Relaxed structures from a DFT study of the reaction MoF6 → MoF5* + F* (dissociative adsorption) on bare α-Al2O3(0001)

They can include metastable forms and reference structures, such as a clean host or a free molecule. Learned potentials proposed many of the starting structures, and made any amorphous part.

A slab (Al56F6MoO84), relaxed in r2SCAN+rVV10 with the first 35 atoms held:
147
Lattice="12.5758 0 0 -6.2879 10.891 0 0 0 25" pbc="T T F"
Al 0.001 0 6
Al 8.085 1.556 6
Al 3.594 3.112 6
Al -0.897 4.668 6
Al 7.187 6.224 6
Al 2.696 7.78 6
Al -1.796 9.335 6
O 11.002 0.59 6.137
O 1.299 1.069 6.137
O 3.871 1.453 6.137
O 6.511 2.146 6.137
O 9.383 2.625 6.137
O -0.621 3.009 6.137
O 2.019 3.702 6.137
O 4.892 4.181 6.137
O 7.464 4.565 6.137
O -2.472 5.258 6.137
O 0.401 5.737 6.137
O 2.972 6.121 6.137
O 5.612 6.814 6.137
O -4.091 7.293 6.137
O -1.519 7.677 6.137
O 1.121 8.369 6.137
O 3.994 8.848 6.137
O 6.565 9.233 6.137
O -3.37 9.925 6.137
O -0.498 10.404 6.137
O 2.074 10.788 6.137
Al 5.39 1.038 7.002
Al 0.899 2.594 7.002
Al 8.984 4.149 7.002
Al 4.492 5.705 7.002
Al 0.001 7.261 7.002
Al -4.49 8.817 7.002
Al 3.594 10.373 7.002
Al 2.698 0.521 7.283
Al 10.778 2.074 7.284
Al 6.288 3.625 7.283
Al 1.798 5.187 7.286
Al -2.693 6.744 7.286
Al 5.389 8.301 7.279
Al 0.9 9.855 7.287
O 4.282 0.064 8.279
O 6.79 0.563 8.278
O 9.593 0.939 8.28
O -0.215 1.625 8.273
O 2.302 2.121 8.277
O 5.104 2.49 8.282
O 7.873 3.176 8.287
O 10.384 3.68 8.287
O 0.61 4.05 8.285
O 3.379 4.726 8.283
O 5.892 5.218 8.272
O 8.694 5.608 8.289
O -1.116 6.288 8.29
O 1.401 6.783 8.286
O 4.204 7.149 8.274
O 6.976 7.839 8.272
O -3.087 8.338 8.291
O -0.29 8.71 8.292
O 2.475 9.397 8.277
O 4.99 9.898 8.263
O -4.77 10.274 8.265
Al -0.002 0.004 9.147
Al 7.17 6.218 9.147
Al 8.084 1.552 9.185
Al 3.596 3.104 9.179
Al -0.896 4.672 9.186
Al 2.697 7.781 9.171
Al -1.79 9.347 9.192
Al 5.398 1.033 9.588
Al 0.9 2.599 9.586
Al 8.992 4.142 9.593
Al 4.484 5.692 9.576
Al -0.001 7.268 9.596
Al -4.48 8.848 9.59
Al 3.588 10.378 9.604
O 11.192 0.484 10.449
O 5.796 6.687 10.444
O 3.813 8.734 10.433
O 6.566 9.458 10.399
O 8.362 0.111 10.46
O 1.125 0.982 10.456
O 3.886 1.66 10.478
O 6.687 2.028 10.484
O 9.209 2.526 10.492
O -0.611 3.219 10.485
O 2.197 3.592 10.48
O 4.714 4.086 10.484
O 7.478 4.766 10.477
O -2.307 5.152 10.504
O 0.216 5.65 10.493
O 2.994 6.324 10.486
O 8.302 7.203 10.476
O -1.515 7.88 10.511
O 1.301 8.256 10.49
O -3.172 9.819 10.459
O -0.674 10.311 10.492
Al 5.401 8.32 11.364
Al 2.699 0.507 11.468
Al 10.783 2.044 11.497
Al 6.298 3.605 11.478
Al 1.806 5.19 11.483
Al -2.693 6.766 11.546
Al 0.931 9.857 11.494
Al 7.191 6.18 11.73
Al -6.262 10.888 11.709
Al 8.126 1.52 11.777
Al 3.597 3.106 11.76
Al -0.897 4.665 11.77
Al 2.73 7.807 11.761
Al -1.812 9.332 11.783
O 6.866 7.797 12.451
O 5.194 9.762 12.538
O 6.98 0.44 12.64
O 9.64 1.077 12.622
O -0.382 1.506 12.614
O 2.477 2 12.622
O 5.12 2.692 12.625
O 7.7 3.062 12.624
O -2.008 3.548 12.641
O 0.629 4.251 12.63
O 3.2 4.632 12.629
O 6.075 5.116 12.626
O 8.698 5.8 12.637
O 1.61 6.684 12.631
O 4.282 7.371 12.595
O -0.266 8.919 12.635
O 2.366 9.332 12.614
O -4.755 10.462 12.56
O -2.192 10.864 12.635
O -1.286 6.198 12.651
O -2.968 8.257 12.664
Al 5.404 1.032 12.76
Al 0.903 2.588 12.774
Al 8.992 4.137 12.77
Al 4.496 5.702 12.75
Al 0.027 7.262 12.769
Al -4.511 8.874 13.139
Al 3.663 10.35 13.136
F -5.167 8.963 14.787
F 4.094 10.187 14.857
F 0.099 0.346 15.526
F 5.177 7.927 15.6
Mo 5.776 9.594 15.97
F 7.014 9.164 17.251
F 4.601 10.054 17.294

A slab (Al56F6MoO84), relaxed in r2SCAN+rVV10 with the first 35 atoms held:
147
Lattice="12.5758 0 0 -6.2879 10.891 0 0 0 25" pbc="T T F"
Al 0.001 0 6
Al 8.085 1.556 6
Al 3.594 3.112 6
Al -0.897 4.668 6
Al 7.187 6.224 6
Al 2.696 7.78 6
Al -1.796 9.335 6
O 11.002 0.59 6.137
O 1.299 1.069 6.137
O 3.871 1.453 6.137
O 6.511 2.146 6.137
O 9.383 2.625 6.137
O -0.621 3.009 6.137
O 2.019 3.702 6.137
O 4.892 4.181 6.137
O 7.464 4.565 6.137
O -2.472 5.258 6.137
O 0.401 5.737 6.137
O 2.972 6.121 6.137
O 5.612 6.814 6.137
O -4.091 7.293 6.137
O -1.519 7.677 6.137
O 1.121 8.369 6.137
O 3.994 8.848 6.137
O 6.565 9.233 6.137
O -3.37 9.925 6.137
O -0.498 10.404 6.137
O 2.074 10.789 6.137
Al 5.391 1.038 7.002
Al 0.899 2.594 7.002
Al 8.984 4.149 7.002
Al 4.492 5.705 7.002
Al 0.001 7.261 7.002
Al -4.491 8.817 7.002
Al 3.594 10.373 7.002
Al 2.695 0.52 7.287
Al 10.783 2.075 7.284
Al 6.286 3.634 7.285
Al 1.798 5.183 7.28
Al -2.696 6.743 7.281
Al 5.393 8.301 7.286
Al 0.899 9.854 7.277
O 4.28 0.065 8.283
O 6.79 0.568 8.277
O 9.591 0.93 8.283
O -0.213 1.623 8.278
O 2.299 2.121 8.276
O 5.113 2.492 8.294
O 7.86 3.179 8.284
O 10.381 3.676 8.279
O 0.61 4.045 8.28
O 3.383 4.727 8.283
O 5.896 5.231 8.285
O 8.694 5.605 8.284
O -1.115 6.28 8.28
O 1.405 6.772 8.263
O 4.212 7.15 8.271
O 6.973 7.846 8.286
O -3.089 8.34 8.28
O -0.289 8.71 8.272
O 2.477 9.401 8.285
O 4.997 9.899 8.281
O -4.779 10.272 8.287
Al 8.082 1.561 9.137
Al -0.001 0.011 9.186
Al 3.591 3.111 9.176
Al -0.898 4.655 9.179
Al 7.185 6.231 9.185
Al 2.711 7.761 9.151
Al -1.798 9.333 9.162
Al 5.38 1.054 9.619
Al 0.902 2.599 9.587
Al 8.981 4.172 9.59
Al 4.504 5.701 9.594
Al -0.015 7.226 9.559
Al -4.494 8.83 9.591
Al 3.609 10.371 9.608
O 9.212 2.535 10.437
O 1.303 8.203 10.399
O 3.811 8.734 10.445
O 8.31 0.131 10.474
O 11.187 0.492 10.459
O 1.116 0.989 10.487
O 3.861 1.682 10.457
O 6.69 2.002 10.549
O -0.611 3.221 10.48
O 2.192 3.597 10.484
O 4.72 4.084 10.489
O 7.472 4.782 10.486
O -2.295 5.162 10.483
O 0.217 5.635 10.469
O 2.994 6.324 10.478
O 5.787 6.711 10.491
O 8.307 7.215 10.486
O -1.491 7.901 10.474
O 6.572 9.451 10.491
O -3.18 9.829 10.47
O -0.645 10.317 10.461
Al 0.93 9.733 11.25
Al 2.703 0.539 11.465
Al 10.792 2.071 11.475
Al 6.278 3.626 11.516
Al 1.801 5.2 11.477
Al -2.682 6.773 11.477
Al 5.377 8.33 11.498
Al 8.15 1.635 11.678
Al 2.72 7.8 11.741
Al -1.774 9.395 11.749
Al 12.547 0.001 11.781
Al 3.607 3.116 11.753
Al -0.892 4.69 11.762
Al 7.185 6.239 11.765
O 2.266 9.383 12.467
O 4.132 0.022 12.58
O 9.585 1.125 12.559
O -0.4 1.54 12.632
O 2.49 2.015 12.646
O 5.11 2.68 12.641
O 7.723 3.107 12.592
O -2.019 3.576 12.619
O 0.627 4.265 12.624
O 3.199 4.65 12.621
O 6.069 5.127 12.641
O 8.715 5.842 12.636
O -1.272 6.236 12.62
O 1.569 6.715 12.602
O 4.208 7.382 12.642
O 6.791 7.773 12.629
O -2.886 8.27 12.62
O -0.219 9.006 12.571
O 5.098 9.815 12.63
O -4.766 10.488 12.62
Al 0.906 2.604 12.769
Al 8.999 4.19 12.828
Al 4.493 5.72 12.793
Al 0.007 7.33 12.794
Al -4.475 8.832 12.78
Al 3.535 10.385 13.084
O 6.994 0.741 13.414
Al 5.128 1.142 13.38
F 2.9 10.53 14.743
F 5.216 0.859 15.08
F 6.846 2.613 15.134
Mo 7.501 0.876 15.16
F 9.052 1.82 15.427
F 0.71 10.025 15.483
F 7.089 1.008 16.95

A slab (Al56F6MoO84), relaxed in r2SCAN+rVV10 with the first 35 atoms held:
147
Lattice="12.5758 0 0 -6.2879 10.891 0 0 0 25" pbc="T T F"
Al 0.001 0 6
Al 8.085 1.556 6
Al 3.594 3.112 6
Al -0.897 4.668 6
Al 7.187 6.224 6
Al 2.696 7.78 6
Al -1.796 9.335 6
O 11.002 0.59 6.137
O 1.299 1.069 6.137
O 3.871 1.453 6.137
O 6.511 2.146 6.137
O 9.383 2.625 6.137
O -0.621 3.009 6.137
O 2.019 3.702 6.137
O 4.892 4.181 6.137
O 7.464 4.565 6.137
O -2.472 5.258 6.137
O 0.401 5.737 6.137
O 2.972 6.121 6.137
O 5.612 6.814 6.137
O -4.091 7.293 6.137
O -1.519 7.677 6.137
O 1.121 8.369 6.137
O 3.994 8.848 6.137
O 6.565 9.233 6.137
O -3.37 9.925 6.137
O -0.498 10.404 6.137
O 2.074 10.789 6.137
Al 5.391 1.038 7.002
Al 0.899 2.594 7.002
Al 8.984 4.149 7.002
Al 4.492 5.705 7.002
Al 0.001 7.261 7.002
Al -4.491 8.817 7.002
Al 3.594 10.373 7.002
Al 2.7 0.519 7.282
Al 10.78 2.075 7.28
Al 6.288 3.633 7.283
Al 1.8 5.186 7.283
Al -2.696 6.746 7.282
Al 5.389 8.297 7.283
Al 0.897 9.85 7.282
O 4.281 0.06 8.279
O 6.793 0.552 8.28
O 9.597 0.934 8.291
O -0.216 1.621 8.291
O 2.299 2.111 8.282
O 5.11 2.488 8.274
O 7.876 3.172 8.285
O 10.383 3.67 8.291
O 0.607 4.042 8.284
O 3.383 4.728 8.269
O 5.893 5.233 8.269
O 8.702 5.602 8.282
O -1.121 6.289 8.28
O 1.397 6.779 8.275
O 4.201 7.154 8.269
O 6.969 7.849 8.275
O -3.089 8.345 8.279
O -0.291 8.71 8.279
O 2.476 9.402 8.282
O 4.994 9.902 8.285
O -4.771 10.274 8.28
Al 8.073 1.545 9.158
Al 3.603 3.114 9.164
Al -0.9 4.684 9.158
Al 7.181 6.23 9.164
Al 2.693 7.771 9.164
Al -1.796 9.335 9.18
Al -6.271 10.886 9.159
Al 5.39 1.032 9.591
Al 0.933 2.599 9.607
Al 8.963 4.175 9.608
Al 4.492 5.705 9.585
Al -0.004 7.264 9.591
Al -4.486 8.819 9.591
Al 3.582 10.342 9.608
O 2.219 3.606 10.44
O 7.447 4.786 10.441
O 3.811 8.724 10.441
O 8.401 0.136 10.511
O 11.187 0.493 10.477
O 1.072 0.984 10.51
O 3.884 1.66 10.453
O 6.703 2.029 10.464
O 9.206 2.512 10.476
O -0.627 3.222 10.473
O 4.723 4.087 10.469
O -2.285 5.104 10.511
O 0.204 5.629 10.465
O 2.976 6.315 10.469
O 5.778 6.714 10.469
O 8.299 7.201 10.453
O -1.519 7.875 10.482
O 1.293 8.254 10.453
O 6.569 9.458 10.465
O -3.199 9.825 10.482
O -0.67 10.305 10.482
Al 10.783 2.078 11.166
Al 2.694 0.538 11.485
Al 6.316 3.637 11.463
Al 1.79 5.159 11.463
Al -2.71 6.732 11.486
Al 5.371 8.319 11.462
Al 0.915 9.845 11.486
Al 3.615 3.109 11.726
Al 7.179 6.244 11.727
Al 2.682 7.762 11.726
Al 8.077 1.559 11.753
Al -0.89 4.673 11.753
Al -1.796 9.336 11.763
Al 6.288 10.883 11.754
O 6.992 0.456 12.645
O 2.486 2.01 12.554
O 5.14 2.69 12.599
O 7.743 3.092 12.571
O 0.604 4.194 12.573
O 3.197 4.623 12.623
O 6.077 5.124 12.623
O 8.695 5.816 12.557
O -1.304 6.163 12.645
O 1.557 6.651 12.599
O 4.202 7.369 12.623
O 6.779 7.774 12.598
O -2.93 8.236 12.624
O -0.278 8.903 12.624
O 2.294 9.289 12.556
O 5.128 9.828 12.573
O -4.789 10.495 12.644
O -2.182 10.867 12.624
Al 5.406 1.038 12.829
O 9.726 1.083 12.791
O -0.415 1.661 12.779
O 10.447 3.473 12.775
Al 4.492 5.705 12.806
Al -0.008 7.246 12.829
Al -4.499 8.831 12.828
Al 1.149 2.732 13.304
Al 8.74 4.293 13.3
Al 3.591 10.079 13.309
Mo 10.778 2.071 14.104
F 8.772 4.29 14.948
F 1.155 2.701 14.952
F 3.572 10.091 14.957
F 11.788 0.968 15.129
F -1.334 3.494 15.128
F 9.336 1.746 15.155

A slab (Al56F6MoO84), relaxed in r2SCAN+rVV10 with the first 35 atoms held:
147
Lattice="12.5758 0 0 -6.2879 10.891 0 0 0 25" pbc="T T F"
Al 0.001 0 6
Al 8.085 1.556 6
Al 3.594 3.112 6
Al -0.897 4.668 6
Al 7.187 6.224 6
Al 2.696 7.78 6
Al -1.796 9.335 6
O 11.002 0.59 6.137
O 1.299 1.069 6.137
O 3.871 1.453 6.137
O 6.511 2.146 6.137
O 9.383 2.625 6.137
O -0.621 3.009 6.137
O 2.019 3.702 6.137
O 4.892 4.181 6.137
O 7.464 4.565 6.137
O -2.472 5.258 6.137
O 0.401 5.737 6.137
O 2.972 6.121 6.137
O 5.612 6.814 6.137
O -4.091 7.293 6.137
O -1.519 7.677 6.137
O 1.121 8.369 6.137
O 3.994 8.848 6.137
O 6.565 9.233 6.137
O -3.37 9.925 6.137
O -0.498 10.404 6.137
O 2.074 10.788 6.137
Al 5.39 1.038 7.002
Al 0.899 2.594 7.002
Al 8.984 4.149 7.002
Al 4.492 5.705 7.002
Al 0.001 7.261 7.002
Al -4.49 8.817 7.002
Al 3.594 10.373 7.002
Al 2.697 0.516 7.286
Al 10.784 2.076 7.285
Al 6.289 3.631 7.278
Al 1.794 5.188 7.28
Al -2.693 6.742 7.287
Al 5.392 8.3 7.281
Al 0.897 9.851 7.284
O 4.278 0.059 8.281
O 6.79 0.565 8.283
O 9.604 0.94 8.284
O -0.213 1.615 8.285
O 2.291 2.114 8.271
O 5.108 2.491 8.285
O 7.877 3.173 8.278
O 10.382 3.662 8.294
O 0.607 4.043 8.283
O 3.367 4.734 8.263
O 5.892 5.232 8.272
O 8.697 5.598 8.283
O -1.109 6.285 8.276
O 1.402 6.785 8.28
O 4.201 7.162 8.28
O 6.972 7.842 8.28
O -3.086 8.339 8.287
O -0.283 8.71 8.279
O 2.486 9.399 8.279
O 5 9.896 8.285
O -4.775 10.266 8.286
Al 8.091 1.556 9.138
Al 3.571 3.109 9.151
Al -0.897 4.671 9.176
Al 7.186 6.227 9.162
Al 2.685 7.787 9.18
Al -1.785 9.332 9.186
Al -6.279 10.89 9.185
Al 5.381 1.026 9.608
Al 0.889 2.585 9.594
Al 9.003 4.15 9.619
Al 4.469 5.737 9.559
Al 0.004 7.256 9.588
Al -4.477 8.813 9.591
Al 3.614 10.364 9.591
O 8.37 0.091 10.438
O 3.863 1.669 10.446
O 4.657 4.106 10.399
O 11.185 0.475 10.486
O 1.123 0.969 10.491
O 6.738 2.075 10.474
O -0.619 3.207 10.489
O 2.184 3.582 10.478
O 7.462 4.737 10.461
O -2.269 5.152 10.457
O 0.223 5.64 10.485
O 2.976 6.33 10.469
O 5.792 6.677 10.474
O 8.306 7.176 10.47
O -1.497 7.876 10.487
O 1.3 8.256 10.48
O 3.822 8.743 10.483
O 6.587 9.426 10.486
O -3.184 9.81 10.492
O -0.675 10.293 10.46
O 9.169 2.541 10.55
Al 6.168 3.664 11.25
Al 2.73 0.514 11.498
Al 10.782 2.087 11.516
Al 1.807 5.177 11.477
Al -2.681 6.726 11.465
Al 5.411 8.273 11.477
Al 0.89 9.845 11.475
Al 8.121 1.462 11.68
Al 3.599 3.081 11.741
Al 7.228 6.175 11.749
Al -0.9 4.654 11.753
Al 2.712 7.764 11.763
Al -1.781 9.361 11.781
Al -6.273 10.885 11.765
O 5.198 2.682 12.467
O 4.155 0.014 12.63
O 6.962 0.473 12.56
O 9.61 1.095 12.592
O -0.39 1.517 12.641
O 2.493 2.001 12.643
O -2.03 3.571 12.641
O 0.632 4.241 12.621
O 3.235 4.62 12.602
O 6.114 5.023 12.571
O 8.733 5.747 12.58
O -1.295 6.173 12.647
O 1.584 6.661 12.625
O 4.241 7.321 12.62
O 6.809 7.701 12.621
O -2.905 8.219 12.621
O -0.262 8.913 12.632
O 2.311 9.297 12.62
O 5.194 9.759 12.636
O -4.747 10.46 12.63
Al 0.912 2.585 12.793
Al 4.549 5.665 12.794
Al 0.007 7.249 12.77
Al -4.485 8.796 12.779
Al 3.621 10.339 12.828
Al 5.43 1.083 13.083
O 7.924 2.908 13.414
Al 9.204 4.324 13.378
F 5.874 1.563 14.743
F 9.618 2.101 15.135
F 8.915 4.388 15.08
Mo 7.787 2.406 15.161
F 7.827 0.592 15.438
F 6.529 3.713 15.48
F 8.107 2.702 16.949

A slab (Al56F6MoO84), relaxed in r2SCAN+rVV10 with the first 35 atoms held:
147
Lattice="12.5758 0 0 -6.2879 10.891 0 0 0 25" pbc="T T F"
Al 0.001 0 6
Al 8.085 1.556 6
Al 3.594 3.112 6
Al -0.897 4.668 6
Al 7.187 6.224 6
Al 2.696 7.78 6
Al -1.796 9.335 6
O 11.002 0.59 6.137
O 1.299 1.069 6.137
O 3.871 1.453 6.137
O 6.511 2.146 6.137
O 9.383 2.625 6.137
O -0.621 3.009 6.137
O 2.019 3.702 6.137
O 4.892 4.181 6.137
O 7.464 4.565 6.137
O -2.472 5.258 6.137
O 0.401 5.737 6.137
O 2.972 6.121 6.137
O 5.612 6.814 6.137
O -4.091 7.293 6.137
O -1.519 7.677 6.137
O 1.121 8.369 6.137
O 3.994 8.848 6.137
O 6.565 9.233 6.137
O -3.37 9.925 6.137
O -0.498 10.404 6.137
O 2.074 10.789 6.137
Al 5.391 1.038 7.002
Al 0.899 2.594 7.002
Al 8.984 4.149 7.002
Al 4.492 5.705 7.002
Al 0.001 7.261 7.002
Al -4.491 8.817 7.002
Al 3.594 10.373 7.002
Al 2.698 0.518 7.285
Al 10.779 2.075 7.276
Al 6.286 3.632 7.284
Al 1.801 5.186 7.279
Al -2.696 6.745 7.284
Al 5.39 8.297 7.284
Al 0.897 9.852 7.283
O 4.276 0.058 8.291
O 6.789 0.55 8.28
O 9.591 0.932 8.282
O -0.213 1.618 8.278
O 2.303 2.109 8.286
O 5.102 2.481 8.283
O 7.867 3.176 8.277
O 10.383 3.678 8.278
O 0.621 4.048 8.266
O 3.384 4.727 8.273
O 5.894 5.229 8.276
O 8.698 5.604 8.289
O -1.121 6.293 8.277
O 1.401 6.788 8.273
O 4.207 7.151 8.265
O 6.975 7.842 8.288
O -3.09 8.341 8.29
O -0.293 8.714 8.287
O 2.474 9.404 8.281
O 4.995 9.897 8.279
O -4.773 10.269 8.283
Al 8.071 1.549 9.146
Al -0.886 4.683 9.142
Al 2.702 7.776 9.148
Al 3.604 3.115 9.181
Al 7.178 6.223 9.185
Al -1.798 9.336 9.195
Al -6.279 10.888 9.155
Al 5.376 1.023 9.6
Al 0.938 2.593 9.59
Al 8.966 4.174 9.595
Al 4.496 5.696 9.584
Al -0.003 7.28 9.591
Al -4.483 8.806 9.596
Al 3.577 10.347 9.619
O 9.203 2.515 10.434
O -0.602 3.242 10.405
O 0.213 5.649 10.444
O 3.806 8.715 10.427
O 8.395 0.128 10.521
O 11.173 0.486 10.454
O 1.072 0.976 10.504
O 3.862 1.652 10.498
O 6.685 2.025 10.458
O 2.222 3.596 10.451
O 4.714 4.077 10.472
O 7.453 4.784 10.458
O -2.288 5.113 10.511
O 2.982 6.321 10.46
O 5.778 6.699 10.479
O 8.306 7.184 10.497
O -1.515 7.878 10.498
O 1.294 8.273 10.471
O 6.56 9.439 10.464
O -3.211 9.814 10.499
O -0.678 10.312 10.511
Al 10.805 2.119 11.165
Al 1.811 5.179 11.44
Al 5.379 8.298 11.431
Al 2.658 0.532 11.512
Al 6.289 3.634 11.464
Al -2.699 6.719 11.515
Al 0.96 9.85 11.561
Al 8.062 1.55 11.716
Al -0.863 4.685 11.724
Al 2.667 7.778 11.693
Al 6.226 10.832 11.746
Al 3.579 3.107 11.771
Al 7.207 6.197 11.777
Al -1.797 9.335 11.775
O 7.724 3.089 12.529
O 0.649 4.243 12.52
O -0.446 1.604 12.564
O 5.117 2.681 12.615
O -1.965 3.474 12.643
O 3.208 4.65 12.621
O 6.053 5.117 12.634
O 8.726 5.731 12.648
O -1.282 6.17 12.642
O 1.57 6.658 12.585
O 4.189 7.401 12.624
O 6.783 7.738 12.613
O -2.931 8.221 12.643
O 2.343 9.26 12.645
O 5.093 9.765 12.593
O -4.822 10.479 12.633
O -2.213 10.864 12.647
O 6.995 0.464 12.655
O 9.718 1.265 12.694
O 2.414 2.03 12.653
O -0.276 8.916 12.652
Al 5.397 1.023 12.787
Al 4.489 5.734 12.83
Al 0.01 7.257 12.813
Al -4.507 8.82 12.805
Al 0.913 2.684 13.127
Al 8.978 4.1 13.105
Al 3.754 9.378 13.667
Mo 10.779 1.71 14.09
F 9.701 0.067 14.646
F 12.016 0.432 14.619
F -0.055 2.837 14.608
F 9.303 3.24 14.609
F 3.892 8.488 15.069
F 10.64 1.923 15.909

A slab (Al56F6MoO84), relaxed in r2SCAN+rVV10 with the first 35 atoms held:
147
Lattice="12.5758 0 0 -6.2879 10.891 0 0 0 25" pbc="T T F"
Al 0.001 0 6
Al 8.085 1.556 6
Al 3.594 3.112 6
Al -0.897 4.668 6
Al 7.187 6.224 6
Al 2.696 7.78 6
Al -1.796 9.335 6
O 11.002 0.59 6.137
O 1.299 1.069 6.137
O 3.871 1.453 6.137
O 6.511 2.146 6.137
O 9.383 2.625 6.137
O -0.621 3.009 6.137
O 2.019 3.702 6.137
O 4.892 4.181 6.137
O 7.464 4.565 6.137
O -2.472 5.258 6.137
O 0.401 5.737 6.137
O 2.972 6.121 6.137
O 5.612 6.814 6.137
O -4.091 7.293 6.137
O -1.519 7.677 6.137
O 1.121 8.369 6.137
O 3.994 8.848 6.137
O 6.565 9.233 6.137
O -3.37 9.925 6.137
O -0.498 10.404 6.137
O 2.074 10.789 6.137
Al 5.391 1.038 7.002
Al 0.899 2.594 7.002
Al 8.984 4.149 7.002
Al 4.492 5.705 7.002
Al 0.001 7.261 7.002
Al -4.491 8.817 7.002
Al 3.594 10.373 7.002
Al 2.699 0.518 7.282
Al 10.78 2.074 7.281
Al 6.286 3.631 7.282
Al 1.798 5.183 7.28
Al -2.695 6.744 7.283
Al 5.391 8.3 7.283
Al 0.895 9.852 7.283
O 4.281 0.053 8.279
O 6.792 0.547 8.278
O 9.591 0.93 8.291
O -0.219 1.619 8.283
O 2.299 2.11 8.278
O 5.106 2.486 8.268
O 7.87 3.176 8.281
O 10.38 3.673 8.285
O 0.614 4.049 8.268
O 3.385 4.732 8.271
O 5.892 5.236 8.276
O 8.699 5.603 8.283
O -1.118 6.288 8.282
O 1.403 6.779 8.281
O 4.201 7.154 8.27
O 6.968 7.843 8.283
O -3.09 8.339 8.285
O -0.291 8.706 8.283
O 2.475 9.405 8.284
O 4.992 9.903 8.295
O -4.772 10.271 8.277
Al 2.697 7.782 9.14
Al 0.018 0.004 9.171
Al 8.069 1.547 9.154
Al 3.605 3.107 9.166
Al -0.892 4.68 9.158
Al 7.185 6.224 9.17
Al -1.793 9.332 9.188
Al 5.382 1.016 9.594
Al 0.938 2.598 9.599
Al 8.963 4.167 9.599
Al 4.485 5.694 9.578
Al -0.009 7.262 9.596
Al -4.48 8.817 9.586
Al 3.578 10.36 9.632
O 3.875 1.653 10.447
O 6.686 2.021 10.446
O -0.601 3.246 10.416
O 2.221 3.613 10.427
O 7.443 4.792 10.449
O 3.807 8.711 10.442
O 6.57 9.462 10.447
O 8.39 0.12 10.535
O 11.158 0.507 10.508
O 1.053 0.978 10.494
O 9.199 2.495 10.453
O 4.714 4.082 10.46
O -2.296 5.11 10.509
O 0.207 5.635 10.474
O 2.994 6.316 10.502
O 5.75 6.713 10.489
O 8.289 7.192 10.476
O -1.521 7.868 10.493
O 1.291 8.262 10.456
O -3.206 9.816 10.484
O -0.674 10.295 10.496
Al 10.817 2.145 11.179
Al 6.276 3.634 11.449
Al 5.417 8.346 11.365
Al 2.664 0.535 11.481
Al 1.774 5.129 11.483
Al -2.709 6.719 11.5
Al 0.942 9.848 11.558
Al 8.043 1.549 11.728
Al 3.58 3.1 11.734
Al 2.615 7.748 11.667
Al 12.517 0.031 11.807
Al -0.874 4.649 11.766
Al 7.181 6.221 11.754
Al -1.799 9.332 11.768
O 2.434 2.01 12.518
O 7.685 3.097 12.517
O 5.111 2.686 12.593
O 10.481 3.444 12.584
O 0.618 4.167 12.585
O 3.195 4.636 12.614
O 6.035 5.137 12.618
O 8.689 5.783 12.623
O 1.543 6.638 12.597
O 6.761 7.762 12.591
O -2.943 8.224 12.626
O -0.28 8.892 12.642
O 2.333 9.242 12.627
O 5.123 9.772 12.575
O -4.816 10.49 12.632
O -2.208 10.857 12.628
O 6.964 0.458 12.651
O -0.47 1.651 12.722
O -1.311 6.146 12.656
O 4.142 7.436 12.744
Al 5.374 1.035 12.826
Al 4.463 5.733 12.786
Al -0.021 7.232 12.841
Al -4.515 8.833 12.806
O 9.573 1.2 12.919
Al 8.892 4.162 13.084
Al 1.058 2.65 13.322
Al 3.821 9.141 13.511
Mo 10.617 1.926 14.157
F 9.179 3.506 14.658
F 11.706 0.626 14.856
F 1.344 2.497 14.945
F -0.978 3.306 14.882
F 3.815 9.148 15.153
F 9.592 1.351 15.556
